Relaxed point defects in LiDyW2O8 (P2/c)

Each is one defect in a periodic cell, named by the atoms that it adds and removes. Nearby atoms may have rearranged, and its site needn't be the most stable one. Unless it was free, the lattice is the bulk crystal's, which may come from another functional.

One Li vacancy (Dy20Li19O160W40, charge -1), relaxed in r2SCAN:
239
Lattice="-9.2267 5.8356 10.0157 -10.7086 5.8356 -9.9153 -4.2429 -11.6711 9.9906" pbc="T T T"
O -10.392 5.186 -9.006
Dy -9.328 4.12 -7.403
O -10.96 3.602 -5.971
O -13.144 5.185 -5.832
W -14.054 6.886 -5.086
W -11.558 4.762 -4.739
O -12.506 0.638 -3.984
O -12.464 6.471 -3.98
O -9.728 2.162 -3.86
O -4.742 2.163 -3.892
O -15.083 5.327 -3.756
O -10.074 5.304 -3.767
O -14.704 7.972 -3.808
O -7.281 3.656 -3.566
O -12.278 3.661 -3.535
Dy -6.411 1.763 -2.458
Li -13.883 -1.504 -2.429
Dy -11.408 1.771 -2.436
Li -13.884 4.329 -2.417
Li -8.89 4.313 -2.431
Dy -16.383 7.598 -2.414
O -10.523 -2.175 -1.315
O -15.498 3.668 -1.289
O -10.509 3.66 -1.304
O -12.705 -0.477 -1.082
O -7.741 -0.488 -1.11
O -12.699 5.352 -1.07
O -13.081 -3.694 -1.038
O -13.058 2.186 -0.992
O -8.075 2.173 -1.023
O -18.05 8.008 -0.967
O -10.293 0.638 -0.9
O -5.326 0.615 -0.927
O -15.261 0.656 -0.883
O -15.274 6.471 -0.864
W -6.259 -1.073 -0.158
W -11.225 -1.055 -0.124
W -16.203 4.783 -0.097
W -11.214 4.781 -0.119
W -13.728 -4.782 0.239
W -3.75 1.023 0.199
W -13.696 1.067 0.249
W -8.724 1.056 0.216
W -18.69 6.902 0.282
W -13.704 6.893 0.256
O -4.715 -0.655 0.971
O -14.622 -0.625 1.013
O -9.652 -0.634 0.99
O -14.63 5.201 1.025
O -9.64 5.2 0.999
O -11.869 -2.154 1.126
O -6.91 -2.192 1.077
O -2.334 0.365 1.145
O -16.843 3.668 1.148
O -11.855 3.67 1.129
O -6.867 3.662 1.099
O -12.231 -5.357 1.189
O -17.188 0.509 1.21
O -12.205 0.506 1.188
O -7.247 0.474 1.172
O -17.202 6.324 1.228
O -12.218 6.323 1.208
O -16.874 9.507 1.171
O -9.434 -3.67 1.415
O -14.351 -3.615 1.382
O -14.405 2.178 1.445
O -9.425 2.171 1.412
O -4.445 2.151 1.392
O -14.409 8.009 1.45
O -19.385 8.016 1.475
Li -11.038 -4.353 2.541
Li -6.039 -4.32 2.515
Dy -8.547 -1.768 2.532
Dy -3.51 -1.718 2.489
Li -11.026 1.503 2.549
Li -6.036 1.479 2.526
Dy -8.532 4.058 2.534
Dy -13.567 -1.818 2.567
Li -16.014 1.51 2.574
Dy -18.506 4.072 2.584
Dy -13.522 4.066 2.561
Li -16.022 7.354 2.578
O -7.648 -3.661 3.647
O -2.676 -3.657 3.621
O -7.649 2.161 3.646
O -12.63 -3.684 3.678
O -17.627 2.178 3.7
O -12.636 2.168 3.676
O -17.624 8.022 3.712
O -17.676 -3.616 3.763
O -14.73 -5.483 3.918
O -9.822 -5.362 3.89
O -4.854 -5.35 3.861
O -5.19 -2.17 3.931
O -14.837 0.502 3.932
O -9.839 0.474 3.885
O -4.839 0.47 3.876
O -19.805 6.323 3.943
O -14.821 6.323 3.917
O -10.207 -2.178 3.971
O -20.173 3.667 4.016
O -15.189 3.665 3.994
O -10.199 3.66 3.967
O -12.352 -6.491 4.099
O -7.417 -6.468 4.068
O -15.179 -2.147 4.051
O -17.406 -0.628 4.131
O -12.43 -0.645 4.099
O -7.423 -0.642 4.064
O -17.395 5.207 4.121
O -12.412 5.198 4.097
W -8.345 -4.778 4.843
W -3.371 -4.774 4.813
W -8.351 1.044 4.84
W -13.32 -4.815 4.87
W -18.335 1.064 4.894
W -13.344 1.057 4.871
W -18.322 6.898 4.896
W -13.335 6.89 4.87
W -10.81 -6.907 5.229
W -5.849 -6.892 5.186
W -10.852 -1.061 5.21
W -5.837 -1.064 5.179
W -15.825 4.78 5.241
W -10.838 4.775 5.213
W -15.843 -1.042 5.271
W -20.808 4.781 5.264
O -11.741 -5.215 5.996
O -6.769 -5.196 5.953
O -11.769 0.633 5.985
O -6.781 0.627 5.957
O -16.77 0.653 6.024
O -16.745 6.472 6.01
O -11.761 6.468 5.983
O -4.363 -6.326 6.136
O -13.992 -3.703 6.107
O -8.99 -3.664 6.087
O -4.013 -3.668 6.064
O -18.973 2.181 6.137
O -13.974 2.182 6.115
O -8.993 2.161 6.083
O -9.326 -6.32 6.175
O -19.329 -0.483 6.225
O -14.356 -0.461 6.221
O -9.363 -0.492 6.162
O -19.324 5.345 6.218
O -14.338 5.345 6.191
O -9.354 5.344 6.165
O -6.56 -8.003 6.379
O -11.551 -2.175 6.409
O -6.558 -2.179 6.368
O -16.531 3.666 6.433
O -11.544 3.658 6.4
O -6.56 3.657 6.382
O -16.539 -2.158 6.469
O -21.513 3.663 6.454
Li -8.155 -7.341 7.525
Dy -10.651 -4.067 7.528
Dy -5.683 -4.057 7.503
Li -13.153 -1.499 7.54
Li -8.161 -1.5 7.505
Dy -10.656 1.769 7.525
Li -13.161 4.311 7.53
Li -8.17 4.322 7.514
Dy -15.641 -4.062 7.558
Li -18.155 -1.51 7.583
Dy -20.631 1.756 7.586
Dy -15.637 1.765 7.554
Li -18.146 4.321 7.564
O -4.783 -7.993 8.594
O -9.77 -2.164 8.644
O -9.783 3.658 8.63
O -9.761 -8.012 8.656
O -19.75 -2.187 8.723
O -14.749 -2.167 8.681
O -14.773 3.653 8.663
O -6.966 -6.294 8.841
O -11.951 -6.327 8.899
O -7.346 -3.649 8.942
O -21.928 -0.507 8.925
O -16.949 -0.497 8.923
O -11.962 -0.489 8.889
O -6.978 -0.485 8.865
O -11.979 5.31 8.859
O -7.329 -9.532 8.952
O -17.302 -3.663 9.008
O -12.314 -3.669 8.968
O -17.313 2.155 8.988
O -12.329 2.161 8.956
O -14.53 -5.2 9.101
O -9.547 -5.2 9.072
O -19.522 0.623 9.124
O -14.541 0.637 9.106
O -9.552 0.641 9.074
W -5.478 -6.874 9.79
W -10.476 -1.052 9.839
W -10.497 4.764 9.834
W -10.461 -6.896 9.85
W -20.467 -1.066 9.908
W -15.461 -1.056 9.873
W -12.953 -4.784 10.213
W -7.973 -4.774 10.187
W -17.956 1.048 10.24
W -12.963 1.062 10.217
O -6.144 -7.977 11.011
O -8.887 -6.475 10.962
O -18.88 -0.64 11.018
O -13.888 -0.629 10.992
O -8.907 -0.629 10.963
O -16.092 -2.176 11.119
O -11.113 -2.171 11.082
O -11.104 3.612 11.068
O -11.47 -5.352 11.171
O -16.467 0.482 11.195
O -11.478 0.486 11.167
O -13.657 -3.666 11.404
O -8.681 -3.661 11.381
O -13.66 2.186 11.401
Dy -7.757 -7.654 12.495
Li -15.266 -4.332 12.537
Li -10.286 -4.329 12.51
Dy -17.759 -1.763 12.549
Dy -12.774 -1.768 12.522
Li -10.289 1.515 12.514
O -11.894 -3.666 13.638
O -16.871 -3.667 13.67
O -9.457 -7.995 13.932
O -14.083 -5.356 13.878
O -9.116 -5.335 13.87
O -19.388 -2.192 14.011
O -14.437 -2.174 13.957
O -11.675 -6.477 14.064
O -11.669 -0.631 14.058
W -12.598 -4.781 14.832
W -10.1 -6.895 15.181
O -11.032 -5.203 15.952
O -13.244 -3.667 16.07
Dy -14.905 -4.064 17.522
O -13.833 -5.201 19.063

One O vacancy (Dy8Li8O63W16), relaxed in r2SCAN:
95
Lattice="9.9677 -5.8356 -0.0502 -19.9353 0 0.1005 -0.7409 5.8356 -9.9655" pbc="T T T"
W 5.479 1.028 -9.859
W 0.52 1.019 -9.774
W -9.497 0.978 -9.744
W -4.521 1.023 -9.714
O -0.468 5.15 -8.997
O -5.43 5.184 -8.978
O 6.944 0.44 -8.874
O -17.5 3.545 -8.894
O -7.606 3.58 -8.851
O -2.667 3.603 -8.872
O -15.417 5.18 -8.933
O -10.403 5.183 -8.917
O 1.991 0.427 -8.82
O -12.564 3.588 -8.824
O -8.06 0.337 -8.743
O -3.066 0.398 -8.743
O -10.193 2.132 -8.589
O -15.1 2.175 -8.567
O -0.144 2.179 -8.608
O -5.194 2.161 -8.546
Li -12.021 1.875 -7.828
Li 3.22 1.459 -7.561
Li -1.809 1.546 -7.506
Li -6.879 1.512 -7.405
Dy -9.271 3.989 -7.411
Dy -19.077 4.102 -7.445
Dy -14.222 4.123 -7.418
Dy -4.294 4.119 -7.417
O -8.585 2.041 -6.36
O 1.647 2.174 -6.401
O -13.362 2.216 -6.323
O -3.383 2.226 -6.33
O 4.44 0.449 -6.212
O 3.954 -2.173 -6.098
O -0.624 0.6 -6.092
O -5.905 -2.087 -6.012
O -1.02 -2.057 -6.045
O -10.786 -1.953 -6.038
O -5.624 0.59 -6.048
O -13.029 -0.557 -5.914
O -3.224 -0.572 -5.87
O 1.769 -0.641 -5.932
O -8.168 -0.631 -5.828
W 0.902 1.089 -5.212
W -14.05 1.078 -5.146
W -4.117 1.13 -5.139
W -9.129 1.082 -4.942
W 3.359 -1.068 -4.817
W -6.608 -1.026 -4.761
W -1.65 -1.001 -4.751
W -11.475 -0.929 -4.767
O 2.473 0.625 -4.071
O -12.523 0.674 -3.977
O -2.563 0.687 -3.993
O -7.581 0.589 -3.879
O -19.604 2.224 -3.852
O -14.725 2.164 -3.905
O -9.893 2.291 -3.899
O -4.693 2.285 -3.895
O -15.072 -0.509 -3.814
O -5.165 -0.362 -3.769
O -0.172 -0.414 -3.809
O -7.246 -2.184 -3.574
O 2.657 -2.196 -3.643
O -12.119 -2.097 -3.559
O -2.353 -2.134 -3.586
O -10.052 -0.376 -3.649
Dy 8.637 -4.031 -2.585
Dy -6.384 -4.059 -2.482
Dy 3.631 -4.088 -2.539
Li -13.837 -1.573 -2.52
Li 1.009 -1.535 -2.521
Li -3.962 -1.427 -2.476
Dy -1.46 -4.087 -2.439
Li -8.864 -1.474 -2.445
O 4.49 -2.181 -1.449
O -10.459 -2.186 -1.276
O -5.517 -2.196 -1.328
O -0.562 -2.215 -1.341
O 1.919 -3.773 -1.097
O 6.912 -3.744 -1.147
O -2.776 -0.575 -1.086
O 4.642 -5.236 -0.958
O 9.616 -5.247 -0.984
O -8.053 -3.783 -1.015
O -3.117 -3.735 -1.007
O -17.711 -0.595 -1.045
O -7.743 -0.59 -1.036
O -12.685 -0.55 -1.046
O -5.341 -5.222 -0.896
O -0.35 -5.219 -0.878
W -16.195 -1.115 -0.15
W -11.204 -1.09 -0.104
W -6.243 -1.119 -0.114
W -1.288 -1.118 -0.144
